Relaxed surfaces of SrBaSiO4 (Pnma)

Miller indices refer to the conventional cell with roughly a = 12.3 Å, b = 7.5 Å, c = 5.2 Å. A slab's termination, or an adsorbate's site, needn't be the most stable one. Unless it was free, the lattice is the bulk crystal's, which may come from another functional.

A (100) slab (4 Ba, 16 O, 4 Si and 4 Sr atoms), relaxed in r2SCAN:
28
Lattice="5.2396 0 0 0 7.5833 0 0 0 27.2502" pbc="T T F"
Ba 4.822 1.896 8.403
O 4.367 4.303 8.893
O 4.367 7.072 8.893
Si 4.849 5.688 9.64
O 1.187 5.688 9.992
O 1.201 1.896 10.177
Sr 2.593 3.867 10.635
Sr 2.593 7.508 10.635
O 4.054 5.688 11.116
O 4.066 1.896 11.35
Si 0.424 1.896 11.671
O 0.959 0.583 12.482
O 0.959 3.209 12.482
Ba 0.24 5.688 13.207
Ba 2.86 1.896 14.043
O 3.579 4.374 14.768
O 3.579 7.001 14.768
Si 3.043 5.688 15.579
O 1.446 5.688 15.9
O 1.435 1.896 16.134
Sr 5.213 0.076 16.615
Sr 5.213 3.716 16.615
O 3.82 5.688 17.073
O 3.807 1.896 17.258
Si 2.229 1.896 17.611
O 1.747 0.511 18.357
O 1.747 3.281 18.357
Ba 2.203 5.688 18.847

A (010) slab (16 Ba, 64 O, 16 Si and 16 Sr atoms), relaxed in r2SCAN with the first 52 atoms held:
112
Lattice="10.4791 0 0 0 12.2574 0 0 0 30.9667" pbc="T T F"
O 0.978 4.245 12.263
O 6.217 4.245 12.263
O 1.642 10.374 12.263
O 6.882 10.374 12.263
O 1.511 0.405 13.588
O 6.75 0.405 13.588
Ba 2.801 2.661 13.588
Ba 8.04 2.661 13.588
Si 0.398 5.037 13.588
Si 5.638 5.037 13.588
O 4.012 5.181 13.588
O 9.252 5.181 13.588
O 1.109 6.534 13.588
O 6.348 6.534 13.588
Ba 5.059 8.789 13.588
Ba 10.298 8.789 13.588
Si 2.222 11.165 13.588
Si 7.461 11.165 13.588
O 3.847 11.31 13.588
O 9.087 11.31 13.588
O 0.978 4.245 14.912
O 6.217 4.245 14.912
O 1.642 10.374 14.912
O 6.882 10.374 14.912
Sr 0 0 15.483
Sr 5.24 0 15.483
Sr 2.62 6.129 15.483
Sr 7.859 6.129 15.483
O 3.598 1.883 16.055
O 8.837 1.883 16.055
O 4.262 8.012 16.055
O 9.501 8.012 16.055
O 1.392 0.948 17.379
O 6.632 0.948 17.379
Si 3.018 1.092 17.379
Si 8.257 1.092 17.379
Ba 0.181 3.468 17.379
Ba 5.42 3.468 17.379
O 4.131 5.723 17.379
O 9.37 5.723 17.379
O 1.227 7.076 17.379
O 6.467 7.076 17.379
Si 4.842 7.221 17.379
Si 10.081 7.221 17.379
Ba 2.439 9.597 17.379
Ba 7.678 9.597 17.379
O 3.729 11.852 17.379
O 8.968 11.852 17.379
O 3.598 1.883 18.704
O 8.837 1.883 18.704
O 4.262 8.012 18.704
O 9.501 8.012 18.704
Sr 5.156 0.325 8.078
Sr 7.943 6.454 8.078
O 3.702 2.039 8.582
O 9.396 8.168 8.582
O 8.172 2.506 8.757
O 4.927 8.635 8.757
O 4.262 5.943 9.531
O 8.837 12.072 9.531
Si 8.085 1.241 9.795
O 9.454 5.871 9.766
Si 5.014 7.369 9.795
O 3.645 12 9.766
O 6.468 0.873 9.89
Si 3.051 1.307 9.912
Ba 10.451 3.417 9.903
Ba 5.458 3.62 9.901
O 6.631 7.002 9.89
Si 10.048 7.435 9.912
Ba 2.648 9.546 9.903
Ba 7.641 9.749 9.901
O 1.457 1.327 10.079
O 1.163 7.456 10.079
O 8.767 1.825 11.2
O 3.802 1.997 11.208
O 4.332 7.954 11.2
O 9.297 8.126 11.208
Sr 2.641 6.096 11.533
Sr 10.458 12.225 11.533
Sr 5.194 0.008 11.764
Sr 7.905 6.137 11.764
Sr 0.044 0.128 19.26
Sr 2.576 6.257 19.26
Sr 7.887 5.978 19.372
Sr 5.212 12.107 19.372
O 1.318 4.162 19.74
O 1.301 10.291 19.74
O 6.001 4.34 19.789
O 7.098 10.468 19.789
O 9.347 4.531 20.808
O 3.752 10.659 20.808
Si 0.446 4.717 21.023
Si 2.173 10.846 21.023
Ba 3.106 2.638 21.056
Ba 7.618 2.585 21.094
Ba 5.481 8.714 21.094
Ba 9.993 8.767 21.056
Si 5.49 5.057 21.212
O 3.932 5.646 21.185
Si 7.609 11.186 21.212
O 9.167 11.775 21.185
O 1.752 0.205 21.251
O 0.868 6.334 21.251
O 6.626 0.216 21.395
O 6.472 6.345 21.395
O 5.449 3.818 22.262
O 1.142 3.982 22.348
O 7.65 9.947 22.262
O 1.478 10.111 22.348
Sr 2.439 5.825 22.915
Sr 0.181 11.953 22.915

A (121) slab (16 Ba, 64 O, 16 Si and 16 Sr atoms), relaxed in r2SCAN with the first 54 atoms held:
112
Lattice="12.9352 0 0 4.2447 12.6365 0 0 0 28.8479" pbc="T T F"
O 9.585 8.492 12.009
O 12.378 10.931 11.992
O 14.94 11.892 12.006
Ba 5.503 3.763 12.185
O 8.377 12.401 12.205
Si 12.146 5.316 12.442
O 12.722 6.869 12.402
Ba 7.332 10.03 12.39
O 6.35 7.412 12.467
Sr 0 0 12.934
Sr 6.468 0 12.934
Sr 2.122 6.318 12.934
Sr 8.59 6.318 12.934
O 3.788 8.267 12.907
Si 13.624 11.521 12.895
Si 3.556 1.116 12.973
O 13.392 4.37 12.961
O 10.829 5.224 13.402
Si 5.034 7.321 13.426
Ba 9.848 2.607 13.478
O 4.458 5.767 13.466
O 8.803 0.235 13.663
Ba 11.677 8.873 13.684
O 2.24 0.744 13.862
O 4.802 1.705 13.877
O 7.595 4.145 13.859
O 13.93 10.409 14.073
O 11.94 1.48 14.775
O 5.34 7.745 14.989
O 8.133 10.184 14.971
O 10.696 11.145 14.985
Ba 1.258 3.016 15.164
O 4.132 11.655 15.185
Si 7.901 4.569 15.422
O 8.477 6.123 15.382
O 15.041 6.666 15.446
Ba 16.022 9.283 15.37
O 9.148 3.623 15.941
Sr 4.345 5.572 15.914
Sr 10.813 5.572 15.914
O 12.478 7.52 15.887
Si 9.379 10.774 15.875
Sr 6.468 11.89 15.914
Sr 12.935 11.89 15.914
Si 12.247 0.369 15.953
O 6.585 4.477 16.381
O 13.148 5.02 16.446
Si 13.724 6.574 16.406
Ba 5.603 1.86 16.458
O 8.803 12.125 16.643
Ba 7.433 8.127 16.663
O 3.35 3.398 16.839
O 15.175 12.634 16.842
O 0.558 0.959 16.856
O 14.601 5.687 8.911
O 8.306 0.615 8.991
O 16.652 11.786 9.129
O 1.86 0.649 9.16
O 4.123 7.216 9.268
O 7.245 3.243 9.441
Ba 9.564 4.356 9.536
O 10.709 8.477 9.581
Ba 11.377 11.045 9.7
Si 2.835 6.366 9.837
Sr 10.611 0.503 9.95
Sr 12.732 6.982 9.909
Sr 6.37 7.231 9.903
Si 4.897 12.558 9.95
Sr 3.978 0.732 9.996
Si 7.705 1.784 9.989
O 8.033 9.06 9.968
O 8.797 6.582 10.333
Ba 1.324 3.412 10.43
Si 9.337 8.178 10.415
Ba 3.404 9.576 10.623
O 6.428 1.019 10.721
O 14.893 7.529 10.67
O 12.796 1.159 10.776
O 11.772 4.883 10.879
O 3.339 5.197 10.88
O 9.004 2.187 10.968
O 5.427 11.468 11.105
O 3.29 2.196 11.773
O 9.645 9.694 17.075
O 7.508 0.422 17.743
O 3.931 9.703 17.88
O 9.597 6.693 17.968
O 14.099 7.007 17.969
O 13.074 10.731 18.072
O 6.507 10.871 18.127
Ba 9.531 2.314 18.225
O 10.977 4.36 18.178
Si 3.598 3.712 18.433
Ba 11.611 8.478 18.418
O 4.138 5.308 18.515
O 4.902 2.83 18.88
Sr 6.566 4.659 18.945
Sr 13.139 4.908 18.939
Si 5.23 10.106 18.859
Sr 8.957 11.158 18.852
Sr 15.26 11.386 18.898
Si 12.283 11.968 18.898
Si 10.1 5.524 19.011
Ba 1.559 0.845 19.148
O 2.226 3.413 19.267
Ba 3.371 7.534 19.312
O 5.69 8.647 19.407
O 8.813 4.674 19.58
O 9.219 0.103 19.719
O 11.075 11.241 19.688
O 11.269 6.203 19.936
O 4.629 11.275 19.857

A (011) slab (12 Ba, 48 O, 12 Si and 12 Sr atoms), relaxed in r2SCAN with the first 34 atoms held:
84
Lattice="9.2174 0 0 0 12.2574 0 0 0 28.7321" pbc="T T F"
O 2.351 0.948 12.143
O 6.96 5.181 12.143
Sr 0 0 12.211
Sr 4.609 6.129 12.211
O 2.257 7.076 12.279
O 6.866 11.31 12.279
Ba 6.271 2.661 13.14
Ba 1.663 3.468 13.14
O 9.132 8.012 13.34
O 4.523 10.374 13.34
Si 1.333 7.221 13.616
Si 5.942 11.165 13.616
O 8.754 1.883 13.886
O 4.146 4.245 13.886
O 5.538 0.405 14.201
O 0.929 5.723 14.201
Sr 3.119 0 14.366
Sr 7.728 6.129 14.366
O 5.31 6.534 14.531
O 0.701 11.852 14.531
O 2.093 8.012 14.846
O 6.702 10.374 14.846
Si 0.297 1.092 15.116
Si 4.905 5.037 15.116
O 1.716 1.883 15.392
O 6.325 4.245 15.392
Ba 4.576 8.789 15.593
Ba 9.185 9.597 15.593
Sr 6.239 0 16.521
O 8.59 0.948 16.453
O 3.982 5.181 16.453
Sr 1.63 6.129 16.521
O 8.496 7.076 16.589
O 3.888 11.31 16.589
O 5.002 6.347 7.954
Ba 1.323 0.632 8.289
O 0.683 10.526 8.321
Sr 6.933 7.592 8.431
Ba 4.826 3.605 8.952
O 2.78 7.689 9.012
Si 4.137 6.848 9.228
O 7.365 9.866 9.276
Si 8.814 10.617 9.494
O 2.627 2.18 9.731
O 8.481 12.239 9.734
O 7.033 3.92 9.801
O 3.458 11.954 9.975
O 3.698 5.476 10.074
O 8.126 6.406 10.06
Sr 6.024 11.959 10.142
Sr 1.333 6.123 10.226
O 5.141 7.734 10.232
Si 3.299 1.135 10.798
Si 7.845 4.909 10.789
Ba 2.783 9.544 10.801
O 0.217 10.073 10.923
O 4.831 1.657 11.083
O 0.092 4.336 11.218
Ba 7.371 8.655 11.701
Ba 3.476 2.526 17.031
O 1.539 10.464 17.514
O 6.017 7.786 17.649
O 1.413 3.945 17.809
Ba 8.065 3.415 17.931
Si 7.548 7.264 17.934
Si 3.002 11.037 17.944
O 5.707 1.605 18.5
Sr 0.297 12.252 18.506
Sr 4.824 5.83 18.59
O 2.721 0.277 18.672
O 7.149 11.605 18.658
O 7.39 5.826 18.757
O 3.815 10.049 18.931
O 2.367 6.11 18.998
O 8.221 8.308 19.001
Si 2.033 4.488 19.238
Si 6.711 0.719 19.504
O 3.483 3.737 19.456
O 8.068 1.56 19.72
Ba 6.022 9.734 19.781
Sr 3.914 1.463 20.301
O 0.947 4.397 20.412
Ba 0.308 6.76 20.444
O 5.846 0.218 20.778

A (210) slab (24 Ba, 96 O, 24 Si and 24 Sr atoms), relaxed in r2SCAN with the first 60 atoms held:
168
Lattice="10.4791 0 0 0 19.5006 0 0 0 30.0999" pbc="T T F"
Sr 0 5.898 12.667
Sr 5.24 5.898 12.667
Sr 2.62 15.648 12.667
Sr 7.859 15.648 12.667
Ba 2.439 2.751 13.544
Ba 7.678 2.751 13.544
O 1.511 7.627 13.543
O 6.75 7.627 13.543
Ba 0.181 12.501 13.544
Ba 5.42 12.501 13.544
O 1.109 17.377 13.543
O 6.348 17.377 13.543
O 4.262 0.725 13.944
O 9.501 0.725 13.944
O 3.598 10.475 13.944
O 8.837 10.475 13.944
O 1.642 5.159 14.491
O 6.882 5.159 14.491
O 0.978 14.909 14.491
O 6.217 14.909 14.491
O 3.847 6.777 14.595
O 9.087 6.777 14.595
O 4.012 16.527 14.595
O 9.252 16.527 14.595
Si 2.222 6.686 14.708
Si 7.461 6.686 14.708
Si 0.398 16.436 14.708
Si 5.638 16.436 14.708
Sr 0 8.847 15.05
Sr 5.24 8.847 15.05
Sr 2.62 18.597 15.05
Sr 7.859 18.597 15.05
Si 4.842 1.258 15.392
Si 10.081 1.258 15.392
Si 3.018 11.008 15.392
Si 8.257 11.008 15.392
O 1.227 1.167 15.505
O 6.467 1.167 15.505
O 1.392 10.917 15.505
O 6.632 10.917 15.505
O 4.262 2.785 15.609
O 9.501 2.785 15.609
O 3.598 12.535 15.609
O 8.837 12.535 15.609
O 1.642 7.219 16.156
O 6.882 7.219 16.156
O 0.978 16.969 16.156
O 6.217 16.969 16.156
O 4.131 0.316 16.557
O 9.37 0.316 16.557
Ba 5.059 5.193 16.556
Ba 10.298 5.193 16.556
O 3.729 10.067 16.557
O 8.968 10.067 16.557
Ba 2.801 14.943 16.556
Ba 8.04 14.943 16.556
Sr 2.62 2.046 17.433
Sr 7.859 2.046 17.433
Sr 0 11.796 17.433
Sr 5.24 11.796 17.433
Sr 9.948 0.489 7.93
Sr 3.15 10.239 7.93
O 5.37 9.453 8.293
O 7.728 19.204 8.293
O 1.456 1.735 8.672
O 1.164 11.485 8.672
O 3.525 4.86 9.029
O 9.574 14.61 9.029
Ba 5.342 6.869 9.097
Ba 0.053 7.028 9.068
Ba 7.757 16.62 9.097
Ba 2.567 16.778 9.068
O 8.93 4.934 9.183
O 4.169 14.684 9.183
O 1.718 9.025 9.411
O 0.902 18.775 9.411
Sr 4.295 2.536 9.576
Sr 8.804 12.286 9.576
O 3.403 0.133 9.721
O 9.696 9.883 9.721
Si 7.568 0.414 9.782
Si 1.853 0.592 9.792
Si 5.531 10.164 9.782
Si 0.766 10.342 9.792
O 8.981 1.25 9.946
O 4.118 11.001 9.946
O 6.261 1.318 10.091
Sr 10.469 3.157 10.144
O 6.838 11.068 10.091
Sr 2.63 12.908 10.144
Si 2.969 5.176 10.534
Si 10.13 14.926 10.534
O 1.328 5.239 10.626
Si 8.267 5.307 10.628
O 1.292 14.989 10.626
Si 4.832 15.057 10.628
O 6.658 5.406 10.699
O 6.441 15.157 10.699
O 5.541 8.909 10.859
O 7.558 18.66 10.859
O 3.608 6.609 10.988
O 8.943 6.8 10.987
O 9.491 16.36 10.988
O 4.156 16.55 10.987
O 1.477 1.226 11.262
O 1.143 10.976 11.262
O 3.578 4.002 11.535
O 9.521 13.752 11.535
Ba 7.997 9.132 11.744
Ba 5.101 18.882 11.744
O 8.879 4.253 11.761
Ba 3.006 9.055 11.826
O 4.22 14.003 11.761
Ba 10.093 18.805 11.826
O 6.28 3.785 18.334
Ba 7.64 8.606 18.252
O 6.819 13.535 18.334
Ba 5.459 18.356 18.252
Ba 2.532 8.525 18.377
Ba 0.087 18.276 18.377
O 1.043 3.741 18.461
O 1.576 13.491 18.461
O 9.413 6.586 18.77
O 3.686 16.336 18.77
O 1.09 1.16 19.17
O 6.023 1.304 19.167
O 5.066 8.888 19.188
O 1.529 10.91 19.17
O 7.076 11.054 19.167
O 8.033 18.638 19.188
O 9.269 2.627 19.424
O 3.83 12.378 19.424
Si 0.422 2.643 19.529
Si 5.562 2.844 19.502
O 3.924 2.974 19.485
Si 2.198 12.393 19.529
Si 7.537 12.595 19.502
O 9.174 12.725 19.485
O 3.952 6.593 19.739
O 9.146 16.343 19.739
Sr 7.936 4.796 19.921
Sr 5.163 14.547 19.921
O 6.606 6.826 20.045
O 6.492 16.576 20.045
Si 9.954 7.137 20.232
O 1.078 7.235 20.225
Si 5.15 7.575 20.193
Si 3.145 16.887 20.232
O 1.541 16.985 20.225
Si 7.949 17.325 20.193
Sr 2.23 5.075 20.272
Sr 0.39 14.825 20.272
O 9.227 8.615 20.583
O 3.871 18.366 20.583
O 6.268 3.18 20.939
O 6.831 12.93 20.939
Ba 7.89 1.033 20.979
Ba 2.868 1.195 21.035
O 1.001 2.993 21.014
Ba 5.209 10.783 20.979
Ba 10.23 10.946 21.035
O 1.619 12.744 21.014
O 9.327 6.146 21.394
O 3.772 15.897 21.394
O 5.247 8.222 21.716
O 7.852 17.972 21.716
Sr 7.567 7.558 22.061
Sr 5.532 17.309 22.061
